Relaxed structures from a DFT study of H2O adsorbed on β-Si3N4(0001) with 6.0 Si-H and 6.0 NH per nm²

They can include metastable forms and reference structures, such as a clean host or a free molecule. Learned potentials proposed many of the starting structures, and made any amorphous part.

A slab (H38N60OSi45), relaxed in r2SCAN+rVV10 with the first 60 atoms held:
144
Lattice="13.1581 0 0 -6.5791 11.3953 0 0 0 25" pbc="T T F"
H 10.907 0.976 5
H 6.859 1.361 5
H 1.971 1.461 5
H 4.328 4.775 5
H 0.28 5.159 5
H 8.55 5.26 5
H -2.251 8.573 5
H 6.859 8.957 5
H 1.971 9.058 5
H 4.546 1.866 5.36
H -0.657 2.727 5.36
H 9.268 3.005 5.359
H -2.033 5.664 5.36
H 5.922 6.525 5.36
H 2.689 6.803 5.359
H 4.546 9.463 5.36
H -0.657 10.323 5.36
H -3.89 10.602 5.359
N 8.772 0 6.197
Si 10.487 0.212 6.197
Si 7.731 1.379 6.197
Si 1.52 2.207 6.197
N -0.203 2.392 6.197
N 4.609 2.426 6.197
N 8.752 2.779 6.197
N 2.193 3.798 6.197
Si 3.908 4.011 6.197
Si 1.152 5.177 6.197
Si 8.099 6.006 6.197
N -1.97 6.225 6.197
N 6.376 6.191 6.197
N 2.173 6.577 6.197
N -4.386 7.597 6.197
Si -2.672 7.809 6.197
Si 7.731 8.975 6.197
Si 1.52 9.804 6.197
N -0.203 9.989 6.197
N 4.609 10.023 6.197
N -4.406 10.375 6.197
N 4.386 0 7.649
N 10.985 1.02 7.649
N 1.97 1.372 7.649
N 6.782 1.406 7.649
Si 5.059 1.591 7.649
Si -1.152 2.42 7.649
Si 9.251 3.586 7.649
N -2.193 3.799 7.649
N 4.406 4.818 7.649
N 0.203 5.205 7.649
N 8.549 5.171 7.649
Si -1.52 5.389 7.649
Si 5.427 6.218 7.649
Si 2.672 7.384 7.649
N 4.386 7.597 7.649
N -2.173 8.617 7.649
N 1.97 8.969 7.649
N 6.782 9.003 7.649
Si 5.059 9.188 7.649
Si -1.152 10.017 7.649
Si -3.908 11.183 7.649
N 8.773 0.001 9.114
Si 10.49 0.202 9.094
Si 7.739 1.387 9.095
Si 1.507 2.211 9.095
N -0.219 2.391 9.101
N 4.615 2.412 9.104
N 8.76 2.79 9.103
N 2.192 3.798 9.113
Si 3.908 3.999 9.094
Si 1.16 5.185 9.095
Si 8.089 6.01 9.095
N -1.962 6.213 9.101
N 6.361 6.192 9.103
N 2.182 6.59 9.103
N -4.385 7.598 9.112
Si -2.668 7.797 9.095
Si 7.741 8.983 9.094
Si 1.508 9.809 9.094
N -0.219 9.99 9.105
N 4.617 10.011 9.103
N -4.398 10.389 9.104
N 10.972 1.019 10.537
N 1.969 1.387 10.538
N 6.793 1.385 10.536
N 4.384 4.819 10.533
N 0.214 5.194 10.535
N 8.559 5.19 10.534
N -2.19 8.61 10.539
N 1.981 8.989 10.534
N 6.794 8.985 10.533
Si 5.077 1.589 10.569
Si -1.159 2.412 10.567
Si 9.244 3.603 10.567
Si -1.504 5.389 10.567
Si 5.417 6.203 10.566
Si 2.664 7.402 10.566
Si 5.079 9.184 10.564
Si -1.163 10 10.57
Si -3.919 11.199 10.57
N 4.384 -0.001 10.684
N -2.192 3.8 10.663
N 4.386 7.597 10.678
Si 10.472 0.243 11.996
Si 7.706 1.361 12.009
Si 1.551 2.205 12.008
N -0.154 2.396 11.959
N 4.602 2.49 11.952
N 8.705 2.748 11.953
Si 3.894 4.052 12.007
Si 1.123 5.157 12.009
Si 8.137 5.994 12.008
N 6.431 6.165 11.95
N -1.985 6.271 11.959
N 2.125 6.546 11.953
Si -2.68 7.836 12.012
Si 7.703 8.942 12.008
Si 1.558 9.796 12.007
N -0.146 9.963 11.954
N 4.601 10.081 11.95
N -4.461 10.338 11.955
N 8.772 0.004 12.161
N 2.191 3.804 12.161
N -4.386 7.595 12.162
H -0.564 2.915 12.73
H 4.534 1.93 12.791
H 9.145 3.069 12.809
H -2.098 5.674 12.771
H 5.974 6.482 12.795
H 2.636 6.777 12.794
H 4.535 9.52 12.789
H -0.602 10.287 12.797
H -3.943 10.563 12.794
H 10.964 0.992 13.182
H 2.003 1.4 13.167
H 6.793 1.375 13.175
H 4.368 4.838 13.169
H 0.21 5.174 13.173
H 8.572 5.194 13.173
H -2.21 8.628 13.172
H 2.007 8.999 13.171
H 6.783 8.958 13.168
H 10.923 2.506 14.011
O 10.903 3.468 14.124
H 10.963 3.611 15.073

A slab (H38N60OSi45), relaxed in r2SCAN+rVV10 with the first 60 atoms held:
144
Lattice="13.1581 0 0 -6.5791 11.3953 0 0 0 25" pbc="T T F"
H 10.907 0.976 5
H 6.859 1.361 5
H 1.971 1.461 5
H 4.328 4.775 5
H 0.28 5.159 5
H 8.55 5.26 5
H -2.251 8.573 5
H 6.859 8.957 5
H 1.971 9.058 5
H 4.546 1.866 5.36
H -0.657 2.727 5.36
H 9.268 3.005 5.359
H -2.033 5.664 5.36
H 5.922 6.525 5.36
H 2.689 6.803 5.359
H 4.546 9.463 5.36
H -0.657 10.323 5.36
H -3.89 10.602 5.359
N 8.772 0 6.197
Si 10.487 0.212 6.197
Si 7.731 1.379 6.197
Si 1.52 2.207 6.197
N -0.203 2.392 6.197
N 4.609 2.426 6.197
N 8.752 2.779 6.197
N 2.193 3.798 6.197
Si 3.908 4.011 6.197
Si 1.152 5.177 6.197
Si 8.099 6.006 6.197
N -1.97 6.225 6.197
N 6.376 6.191 6.197
N 2.173 6.577 6.197
N -4.386 7.597 6.197
Si -2.672 7.809 6.197
Si 7.731 8.975 6.197
Si 1.52 9.804 6.197
N -0.203 9.989 6.197
N 4.609 10.023 6.197
N -4.406 10.375 6.197
N 4.386 0 7.649
N 10.985 1.02 7.649
N 1.97 1.372 7.649
N 6.782 1.406 7.649
Si 5.059 1.591 7.649
Si -1.152 2.42 7.649
Si 9.251 3.586 7.649
N -2.193 3.799 7.649
N 4.406 4.818 7.649
N 0.203 5.205 7.649
N 8.549 5.171 7.649
Si -1.52 5.389 7.649
Si 5.427 6.218 7.649
Si 2.672 7.384 7.649
N 4.386 7.597 7.649
N -2.173 8.617 7.649
N 1.97 8.969 7.649
N 6.782 9.003 7.649
Si 5.059 9.188 7.649
Si -1.152 10.017 7.649
Si -3.908 11.183 7.649
N 8.77 -0.001 9.116
Si 10.487 0.2 9.094
Si 7.738 1.386 9.095
Si 1.514 2.211 9.096
N -0.215 2.387 9.104
N 4.613 2.414 9.108
N 8.759 2.79 9.102
N 2.194 3.799 9.107
Si 3.909 4.004 9.092
Si 1.161 5.184 9.092
Si 8.089 6.011 9.094
N -1.962 6.21 9.103
N 6.36 6.191 9.103
N 2.182 6.591 9.104
N -4.385 7.597 9.111
Si -2.668 7.798 9.096
Si 7.74 8.982 9.094
Si 1.507 9.805 9.097
N -0.217 9.988 9.102
N 4.616 10.01 9.105
N -4.403 10.389 9.1
N 10.963 1.019 10.534
N 2.004 1.396 10.539
N 6.794 1.395 10.544
N 4.372 4.833 10.53
N 0.215 5.178 10.53
N 8.558 5.187 10.532
N -2.188 8.612 10.536
N 1.974 8.984 10.54
N 6.797 8.986 10.536
Si 5.075 1.58 10.565
Si -1.163 2.404 10.564
Si 9.246 3.604 10.563
Si -1.5 5.387 10.566
Si 5.417 6.208 10.567
Si 2.664 7.4 10.57
Si 5.084 9.189 10.569
Si -1.159 9.999 10.569
Si -3.913 11.19 10.566
N -2.193 11.391 10.649
N -2.192 3.797 10.673
N 4.387 7.601 10.685
N -0.149 2.364 11.947
N 8.71 2.741 11.949
Si 10.485 0.247 12.009
Si 7.729 1.339 12.001
Si 1.552 2.181 12.016
N 4.636 2.47 11.998
Si 3.896 4.041 11.997
Si 1.13 5.132 11.998
Si 8.143 5.999 12.005
N 6.434 6.155 11.953
N -1.973 6.281 11.951
N 2.124 6.529 11.951
Si -2.674 7.846 12.015
Si 7.716 8.955 12.009
Si 1.543 9.79 12.014
N -0.155 9.986 11.959
N 4.616 10.087 11.956
N -4.438 10.338 11.955
N 2.202 3.78 12.138
N -4.382 7.596 12.157
N 2.203 11.385 12.165
H 5.415 2.461 12.65
H -0.615 2.638 12.802
H 9.229 2.969 12.787
H -2.007 5.729 12.798
H 5.989 6.523 12.784
H 2.6 6.786 12.805
H 4.56 9.528 12.797
H -0.631 10.341 12.785
H -3.854 10.534 12.767
H 10.949 1.038 13.171
H 1.961 1.39 13.191
H 6.822 1.382 13.175
H 4.399 4.794 13.167
H 0.224 5.136 13.169
H 8.586 5.192 13.166
H -2.197 8.616 13.178
H 1.994 8.987 13.174
H 6.793 8.959 13.168
H 4.243 0.839 13.257
O 4.32 0.039 13.809
H 4.148 0.34 14.705

A slab (H38N60OSi45), relaxed in r2SCAN+rVV10 with the first 60 atoms held:
144
Lattice="13.1581 0 0 -6.5791 11.3953 0 0 0 25" pbc="T T F"
H 10.907 0.976 5
H 6.859 1.361 5
H 1.971 1.461 5
H 4.328 4.775 5
H 0.28 5.159 5
H 8.55 5.26 5
H -2.251 8.573 5
H 6.859 8.957 5
H 1.971 9.058 5
H 4.546 1.866 5.36
H -0.657 2.727 5.36
H 9.268 3.005 5.359
H -2.033 5.664 5.36
H 5.922 6.525 5.36
H 2.689 6.803 5.359
H 4.546 9.463 5.36
H -0.657 10.323 5.36
H -3.89 10.602 5.359
N 8.772 0 6.197
Si 10.487 0.212 6.197
Si 7.731 1.379 6.197
Si 1.52 2.207 6.197
N -0.203 2.392 6.197
N 4.609 2.426 6.197
N 8.752 2.779 6.197
N 2.193 3.798 6.197
Si 3.908 4.011 6.197
Si 1.152 5.177 6.197
Si 8.099 6.006 6.197
N -1.97 6.225 6.197
N 6.376 6.191 6.197
N 2.173 6.577 6.197
N -4.386 7.597 6.197
Si -2.672 7.809 6.197
Si 7.731 8.975 6.197
Si 1.52 9.804 6.197
N -0.203 9.989 6.197
N 4.609 10.023 6.197
N -4.406 10.375 6.197
N 4.386 0 7.649
N 10.985 1.02 7.649
N 1.97 1.372 7.649
N 6.782 1.406 7.649
Si 5.059 1.591 7.649
Si -1.152 2.42 7.649
Si 9.251 3.586 7.649
N -2.193 3.799 7.649
N 4.406 4.818 7.649
N 0.203 5.205 7.649
N 8.549 5.171 7.649
Si -1.52 5.389 7.649
Si 5.427 6.218 7.649
Si 2.672 7.384 7.649
N 4.386 7.597 7.649
N -2.173 8.617 7.649
N 1.97 8.969 7.649
N 6.782 9.003 7.649
Si 5.059 9.188 7.649
Si -1.152 10.017 7.649
Si -3.908 11.183 7.649
N 8.772 -0.001 9.113
Si 10.488 0.2 9.094
Si 7.739 1.386 9.094
Si 1.509 2.211 9.094
N -0.219 2.393 9.103
N 4.616 2.414 9.102
N 8.761 2.791 9.103
N 2.193 3.798 9.113
Si 3.91 3.999 9.095
Si 1.161 5.184 9.094
Si 8.088 6.011 9.094
N -1.963 6.211 9.103
N 6.36 6.192 9.104
N 2.182 6.59 9.105
N -4.386 7.598 9.114
Si -2.669 7.799 9.095
Si 7.739 8.985 9.095
Si 1.507 9.807 9.095
N -0.219 9.988 9.101
N 4.615 10.009 9.105
N -4.399 10.389 9.101
N 10.963 1.02 10.534
N 1.978 1.388 10.535
N 6.793 1.392 10.534
N 4.387 4.814 10.538
N 0.214 5.186 10.534
N 8.56 5.19 10.534
N -2.187 8.614 10.536
N 1.97 8.985 10.539
N 6.795 8.99 10.537
Si 5.076 1.588 10.565
Si -1.163 2.404 10.566
Si 9.242 3.603 10.567
Si -1.501 5.387 10.566
Si 5.417 6.202 10.57
Si 2.661 7.401 10.57
Si 5.079 9.188 10.57
Si -1.162 10.005 10.566
Si -3.914 11.196 10.567
N 4.386 0 10.664
N -2.193 3.798 10.68
N 4.385 7.597 10.685
Si 10.472 0.253 12.007
Si 7.7 1.355 12.008
Si 1.557 2.196 12.005
N -0.148 2.367 11.951
N 4.6 2.477 11.955
N 8.702 2.745 11.952
Si 3.9 4.04 12.01
Si 1.124 5.145 12.007
Si 8.14 5.999 12.007
N 6.435 6.165 11.954
N -1.975 6.284 11.952
N 2.12 6.539 11.955
Si -2.679 7.846 12.007
Si 7.712 8.957 12.008
Si 1.549 9.8 12.01
N -0.155 9.983 11.958
N 4.601 10.088 11.954
N -4.439 10.338 11.953
N 8.769 0.003 12.162
N 2.194 3.796 12.162
N -4.383 7.599 12.164
H 4.545 1.898 12.785
H -0.603 2.699 12.791
H 9.21 2.978 12.795
H -2.04 5.721 12.79
H 5.983 6.508 12.791
H 2.638 6.763 12.794
H 4.535 9.527 12.793
H -0.597 10.432 12.753
H -3.856 10.536 12.763
H 10.945 1.04 13.169
H 1.987 1.398 13.177
H 6.787 1.372 13.171
H 4.37 4.827 13.174
H 0.207 5.158 13.17
H 8.586 5.197 13.17
H -2.199 8.617 13.177
H 1.999 8.996 13.171
H 6.793 8.966 13.171
O -2.514 11.24 14.221
H 3.453 0.381 14.735
H -2.324 10.474 14.773
